Relaxed structures from a DFT study of an ordered monolayer of the thiol C7H8S (R-SH → RS* + H*, R = benzyl, H* on a surface anion) on bare Cu2O(111)

They can include metastable forms, forms that only their symmetry keeps from distorting, and reference structures, such as a clean host or a free molecule. Many lattices were held, and may come from another functional. Learned potentials proposed many of the starting structures, and made any amorphous part.

A slab (21 C, 32 Cu, 24 H, 16 O and 3 S atoms), relaxed in rev-vdW-DF2 with the first 24 atoms held:
96
Lattice="0 10.3618 0 -5.9824 0 0 0 0 36" pbc="T T F"
O -2.482 1.739 1
O -5.474 6.92 1
Cu -1.04 2.603 1.627
Cu -4.031 7.784 1.627
Cu -2.604 0.077 1.687
Cu -3.858 2.662 1.716
Cu -5.595 5.258 1.687
Cu -0.867 7.843 1.716
O -5.477 3.472 2.111
O -2.486 8.653 2.111
Cu -2.011 4.684 2.224
Cu -5.002 9.865 2.224
O -0.15 0.395 3.472
O -3.141 5.576 3.472
Cu -5.933 3.676 3.914
Cu -2.941 8.857 3.914
Cu -4.649 1.229 4.211
Cu -1.657 1.218 4.158
Cu -4.649 6.399 4.158
Cu -1.658 6.41 4.211
Cu -3.211 3.872 4.253
Cu -0.219 9.053 4.253
O -3.14 2.11 4.836
O -0.149 7.291 4.836
O -0.28 3.856 5.755
O -3.201 9.012 5.771
Cu -4.732 4.707 6.424
Cu -0.241 2.124 6.491
Cu -1.799 4.7 6.458
Cu -3.25 7.294 6.471
Cu -4.68 9.865 6.511
Cu -1.706 9.892 6.463
Cu -3.195 2.05 6.692
Cu -0.248 7.256 6.7
O -0.201 0.367 7.178
O -3.275 5.595 7.206
O -3.277 2.023 8.553
O -0.339 7.173 8.577
Cu -4.796 3.118 8.671
Cu -3.156 0.177 8.815
Cu -1.722 3.124 8.773
H -0.252 5.135 8.886
H -1.125 7.696 8.873
Cu -0.353 0.782 8.997
Cu -4.663 7.984 9.011
Cu -3.226 5.308 9.06
O -0.227 4.208 9.228
O -2.941 8.741 9.364
H -2.831 8.746 10.339
S -0.882 1.215 11.03
S -3.087 4.694 11.115
Cu -0.038 9.582 11.146
H -4.521 1.913 11.169
Cu -4.404 6.414 11.195
H -0.717 5.082 11.361
H -5.661 3.178 11.64
H -1.63 6.578 11.655
C -5.418 2.11 11.776
C -1.591 5.501 11.887
S -5.297 7.983 12.385
H -2.917 8.399 12.817
H -3.903 9.86 13.044
H -3.117 2.52 13.077
C -5.152 1.803 13.229
H -5.445 4.6 13.299
C -3.857 8.778 13.253
C -1.518 5.263 13.372
H -1.133 1.036 13.709
C -3.884 2.116 13.746
H -3.547 5.886 13.798
C -0.322 4.807 13.942
C -0.141 1.288 14.096
C -2.599 5.539 14.221
C -3.845 8.56 14.749
H -5.838 7.75 14.946
H -1.812 9.284 14.876
C -3.605 1.941 15.103
C -0.205 4.63 15.321
C -2.677 8.92 15.44
C -5.839 1.104 15.452
H -2.618 2.211 15.487
C -4.932 8.064 15.471
C -2.482 5.377 15.601
H -5.249 4.256 15.736
C -4.583 1.435 15.961
H -0.626 0.701 16.115
C -1.286 4.919 16.156
H -3.331 5.623 16.244
C -2.61 8.815 16.827
C -4.861 7.946 16.863
H -4.362 1.279 17.019
H -1.197 4.784 17.238
H -1.694 9.102 17.349
H -5.717 7.539 17.408
C -3.708 8.331 17.547
H -3.657 8.242 18.634

A slab (21 C, 32 Cu, 24 H, 16 O and 3 S atoms), relaxed in rev-vdW-DF2 with the first 24 atoms held:
96
Lattice="0 10.3618 0 -5.9824 0 0 0 0 36" pbc="T T F"
O -2.482 1.739 1
O -5.474 6.92 1
Cu -1.04 2.603 1.627
Cu -4.031 7.784 1.627
Cu -2.604 0.077 1.687
Cu -3.858 2.662 1.716
Cu -5.595 5.258 1.687
Cu -0.867 7.843 1.716
O -5.477 3.472 2.111
O -2.486 8.653 2.111
Cu -2.011 4.684 2.224
Cu -5.002 9.865 2.224
O -0.15 0.395 3.472
O -3.141 5.576 3.472
Cu -5.933 3.676 3.914
Cu -2.941 8.857 3.914
Cu -4.649 1.229 4.211
Cu -1.657 1.218 4.158
Cu -4.649 6.399 4.158
Cu -1.658 6.41 4.211
Cu -3.211 3.872 4.253
Cu -0.219 9.053 4.253
O -3.14 2.11 4.836
O -0.149 7.291 4.836
O -0.229 3.851 5.769
O -3.237 9.015 5.772
Cu -0.211 2.129 6.516
Cu -4.687 4.685 6.47
Cu -1.741 4.707 6.463
Cu -3.245 7.285 6.472
Cu -4.722 9.882 6.508
Cu -1.743 9.908 6.458
Cu -3.162 2.108 6.694
Cu -0.195 7.247 6.689
O -0.248 0.378 7.206
O -3.217 5.58 7.217
O -3.169 2.127 8.557
O -0.263 7.216 8.557
Cu -3.022 0.284 8.827
Cu -4.734 3.19 8.833
H -1.06 7.741 8.817
Cu -1.671 3.191 8.855
Cu -4.596 8.075 8.932
Cu -0.007 0.799 9.02
H -0.267 5.15 9.132
Cu -3.338 5.422 9.089
O -2.88 8.812 9.216
O -0.229 4.212 9.438
H -2.557 8.656 10.141
S -5.152 1.206 10.973
Cu -5.596 9.439 10.96
S -3.316 5.701 11.211
Cu -5.131 6.851 11.345
H -3.01 3.363 11.645
S -1.002 7.922 11.646
H -1.445 1.2 11.866
H -4.678 3.838 12.044
H -0.623 2.752 12.102
C -3.625 4.131 12.146
C -0.493 1.656 12.187
H -1.264 5.106 13.153
H -4.143 0.537 13.253
C -1.536 8.335 13.36
H -1.803 9.405 13.357
H -4.874 7.374 13.482
H -2.477 7.764 13.462
C -0.159 1.276 13.616
C -3.229 4.301 13.588
C -1.956 4.784 13.941
C -4.906 0.746 14.007
H -2.096 1.941 14.326
H -5.113 3.574 14.357
C -5.334 7.538 14.465
C -0.653 8.034 14.546
C -1.123 1.527 14.607
C -4.113 3.933 14.61
C -1.574 4.869 15.279
C -4.626 0.504 15.354
H -0.583 5.249 15.537
H -3.604 6.807 15.52
H -3.651 0.1 15.635
C -4.608 7.225 15.615
C -1.203 8.243 15.821
H -2.217 8.644 15.908
C -0.842 1.286 15.951
C -3.726 4.005 15.951
C -5.578 0.781 16.331
C -2.455 4.468 16.288
H -1.604 1.503 16.705
H -4.433 3.703 16.729
C -5.172 7.417 16.875
C -0.484 7.935 16.973
H -2.149 4.532 17.336
H -5.359 0.588 17.384
H -4.607 7.159 17.775
H -0.939 8.1 17.954

A slab (21 C, 32 Cu, 24 H, 16 O and 3 S atoms), relaxed in rev-vdW-DF2 with the first 24 atoms held:
96
Lattice="0 10.3618 0 -5.9824 0 0 0 0 36" pbc="T T F"
O -2.482 1.739 1
O -5.474 6.92 1
Cu -1.04 2.603 1.627
Cu -4.031 7.784 1.627
Cu -2.604 0.077 1.687
Cu -3.858 2.662 1.716
Cu -5.595 5.258 1.687
Cu -0.867 7.843 1.716
O -5.477 3.472 2.111
O -2.486 8.653 2.111
Cu -2.011 4.684 2.224
Cu -5.002 9.865 2.224
O -0.15 0.395 3.472
O -3.141 5.576 3.472
Cu -5.933 3.676 3.914
Cu -2.941 8.857 3.914
Cu -4.649 1.229 4.211
Cu -1.657 1.218 4.158
Cu -4.649 6.399 4.158
Cu -1.658 6.41 4.211
Cu -3.211 3.872 4.253
Cu -0.219 9.053 4.253
O -3.14 2.11 4.836
O -0.149 7.291 4.836
O -0.238 3.766 5.771
O -3.237 9.089 5.762
Cu -1.707 4.719 6.417
Cu -3.185 7.345 6.411
Cu -0.2 2.044 6.519
Cu -4.733 4.67 6.464
Cu -4.739 9.933 6.492
Cu -1.735 9.893 6.56
Cu -3.072 2.16 6.707
Cu -0.192 7.309 6.689
O -3.226 5.603 7.062
O -0.234 0.354 7.33
O -2.957 2.243 8.552
O -0.196 7.35 8.594
Cu -3.231 0.418 8.838
Cu -4.669 2.93 8.817
Cu -0.265 5.433 8.75
Cu -1.969 8.185 8.779
H -1.157 3.161 8.932
Cu -3.058 5.642 8.914
H -5.368 7.864 8.866
Cu -0.462 0.06 9.192
O -3.695 8.947 9.194
O -0.361 3.645 9.274
H -3.916 8.95 10.154
Cu -3.141 3.677 10.824
S -2.707 5.794 11.008
Cu -1.884 1.147 11.148
H -5.122 6.195 11.066
S -0.205 10.127 11.326
H -2.14 8.625 11.375
C -4.298 6.413 11.763
H -4.179 7.511 11.835
H -0.631 7.782 11.763
S -3.701 1.957 12.006
C -1.218 8.687 11.968
H -0.482 4.955 12.498
C -4.587 5.833 13.117
H -3.5 9.657 13.143
C -5.792 5.151 13.338
C -1.529 8.798 13.433
H -5.664 1.401 13.612
C -3.108 2.489 13.688
H -3.044 3.589 13.672
H -2.089 2.099 13.836
C -2.773 9.28 13.872
H -2.759 6.549 14.037
H -5.615 7.971 14.068
C -3.717 6.048 14.198
C -0.61 8.339 14.388
C -5.286 1.544 14.629
C -0.173 4.762 14.629
C -4.002 2.058 14.823
H -1.125 4.254 14.793
C -3.104 9.26 15.229
C -4.078 5.644 15.484
H -1.096 0.779 15.55
H -4.082 9.624 15.552
C -0.102 1.196 15.72
C -5.308 5.02 15.706
C -0.942 8.315 15.743
C -3.531 2.218 16.135
C -2.194 8.765 16.165
H -2.528 2.622 16.302
H -3.394 5.829 16.316
H -0.215 7.936 16.466
H -5.593 4.706 16.713
C -5.609 1.356 17.023
C -4.325 1.869 17.227
H -2.462 8.739 17.225
H -0.251 1.07 17.874
H -3.938 1.996 18.242

A slab (32 Cu and 16 O atoms), relaxed in rev-vdW-DF2 with the first 24 atoms held:
48
Lattice="0 10.3618 0 -5.9824 0 0 0 0 36" pbc="T T F"
O -2.482 1.739 1
O -5.474 6.92 1
Cu -1.04 2.603 1.627
Cu -4.031 7.784 1.627
Cu -2.604 0.077 1.687
Cu -3.858 2.662 1.716
Cu -5.595 5.258 1.687
Cu -0.867 7.843 1.716
O -5.477 3.472 2.111
O -2.486 8.653 2.111
Cu -2.011 4.684 2.224
Cu -5.002 9.865 2.224
O -0.15 0.395 3.472
O -3.141 5.576 3.472
Cu -5.933 3.676 3.914
Cu -2.941 8.857 3.914
Cu -4.649 1.229 4.211
Cu -1.657 1.218 4.158
Cu -4.649 6.399 4.158
Cu -1.658 6.41 4.211
Cu -3.211 3.872 4.253
Cu -0.219 9.053 4.253
O -3.14 2.11 4.836
O -0.149 7.291 4.836
O -0.206 3.799 5.77
O -3.274 8.978 5.759
Cu -4.66 4.699 6.387
Cu -4.784 9.896 6.382
Cu -0.24 2.083 6.507
Cu -1.694 4.667 6.47
Cu -3.214 7.265 6.506
Cu -1.772 9.833 6.462
Cu -3.281 1.889 6.685
Cu -0.125 7.068 6.689
O -0.306 0.355 7.189
O -3.165 5.539 7.196
O -3.404 1.587 8.536
O -0.083 6.757 8.543
Cu -3.625 4.48 8.719
Cu -5.835 9.648 8.705
Cu -1.913 2.585 9.036
Cu -1.57 7.765 9.027
Cu -3.311 10.156 9.043
Cu -4.936 2.476 9.102
Cu -0.176 4.967 9.058
Cu -4.533 7.649 9.103
O -0.42 3.311 9.777
O -3.065 8.498 9.757

A slab (7 C, 16 Cu, 8 H, 8 O and 1 S atoms), relaxed in rev-vdW-DF2 with the first 12 atoms held:
40
Lattice="2.9912 -5.1809 0 2.9912 5.1809 0 0 0 36" pbc="T T F"
O 3.5 1.739 1
Cu 1.951 -2.578 1.627
Cu 3.378 0.077 1.687
Cu 2.124 2.662 1.716
O 3.496 -1.709 2.111
Cu 0.98 -0.497 2.224
O 2.842 -4.786 3.472
Cu 3.041 -1.505 3.914
Cu 1.334 1.229 4.211
Cu 4.325 1.218 4.158
Cu 2.772 3.872 4.253
O 2.842 2.11 4.836
O 2.747 -1.37 5.771
Cu 2.784 -3.093 6.473
Cu 1.265 -0.496 6.484
Cu 4.249 -0.532 6.506
Cu 2.89 2.006 6.693
O 5.746 0.367 7.176
O 2.92 1.817 8.535
Cu 4.212 -2.604 8.84
Cu 2.852 -0.003 8.909
Cu 5.646 0.221 9.046
O 2.723 -1.752 9.673
Cu 3.533 3.2 9.775
H 2.984 -1.676 10.619
H 1.659 1.126 11.009
S 2.77 4.766 11.119
C 1.174 0.577 11.84
H 1.921 -0.12 12.248
H 4.722 1.89 12.153
C 3.73 -3.636 12.91
C 2.471 -3.018 12.914
C 2.141 -2.082 13.899
H 1.149 -1.621 13.891
H 2.634 1.391 13.937
C 1.653 1.877 13.922
C 4.319 -2.363 14.899
C 3.065 -1.746 14.891
H 2.805 -1.013 15.658
H 2.056 3.067 15.676

A slab (7 C, 16 Cu, 8 H, 8 O and 1 S atoms), relaxed in rev-vdW-DF2 with the first 12 atoms held:
40
Lattice="2.9912 -5.1809 0 2.9912 5.1809 0 0 0 36" pbc="T T F"
O 3.5 1.739 1
Cu 1.951 -2.578 1.627
Cu 3.378 0.077 1.687
Cu 2.124 2.662 1.716
O 3.496 -1.709 2.111
Cu 0.98 -0.497 2.224
O 2.842 -4.786 3.472
Cu 3.041 -1.505 3.914
Cu 1.334 1.229 4.211
Cu 4.325 1.218 4.158
Cu 2.772 3.872 4.253
O 2.842 2.11 4.836
O 2.775 -1.351 5.788
Cu 1.299 -0.486 6.542
Cu 2.784 -3.054 6.568
Cu 4.257 -0.498 6.553
Cu 2.825 2.105 6.673
O 2.778 -4.806 7.219
O 2.812 2.147 8.511
Cu 4.253 -2.173 9.033
Cu 2.84 -4.694 9.097
Cu 1.371 -2.194 9.068
Cu 2.797 0.399 9.12
O 2.818 -1.317 9.912
H 2.835 -1.331 10.898
H 2.414 3.538 11.064
S 2.986 -4.46 11.208
C 2.68 4.216 11.9
H 3.362 0.559 12.18
H 3.625 3.829 12.314
C 3.447 -0.236 12.93
C 4.594 -1.043 12.954
H 1.552 0.233 13.847
C 2.437 -0.409 13.884
C 4.716 -2.008 13.967
H 2.622 2.548 14.001
C 3.71 -2.18 14.916
C 2.562 -1.383 14.875
H 1.771 -1.516 15.617
H 3.821 -2.94 15.694

A slab (7 C, 16 Cu, 8 H, 8 O and 1 S atoms), relaxed in rev-vdW-DF2 with the first 12 atoms held:
40
Lattice="2.9912 -5.1809 0 2.9912 5.1809 0 0 0 36" pbc="T T F"
O 3.5 1.739 1
Cu 1.951 -2.578 1.627
Cu 3.378 0.077 1.687
Cu 2.124 2.662 1.716
O 3.496 -1.709 2.111
Cu 0.98 -0.497 2.224
O 2.842 -4.786 3.472
Cu 3.041 -1.505 3.914
Cu 1.334 1.229 4.211
Cu 4.325 1.218 4.158
Cu 2.772 3.872 4.253
O 2.842 2.11 4.836
O 2.735 -1.347 5.768
Cu 2.753 -3.068 6.482
Cu 1.26 -0.452 6.46
Cu 4.217 -0.482 6.508
Cu 2.77 2.208 6.694
O 5.738 0.379 7.167
O 2.6 2.346 8.534
Cu 2.393 0.494 8.845
Cu 3.969 -2.015 8.912
Cu 5.682 0.402 9.045
O 2.389 -1.237 9.653
Cu 4.068 2.161 9.802
H 2.57 -1.058 10.602
S 5.076 0.708 11.09
H 4.093 -3.084 11.435
C 3.486 -3.735 12.084
H 1.109 0.585 12.394
H 3.531 -1.039 12.555
C 2.929 -2.996 13.262
C 2.988 -1.598 13.327
C 2.296 -3.695 14.302
H 5.243 0.393 14.267
C 2.406 -0.907 14.395
H 2.466 0.184 14.433
C 1.759 -1.61 15.412
C 4.704 2.174 15.366
H 1.295 -1.071 16.242
H 4.211 1.616 16.166
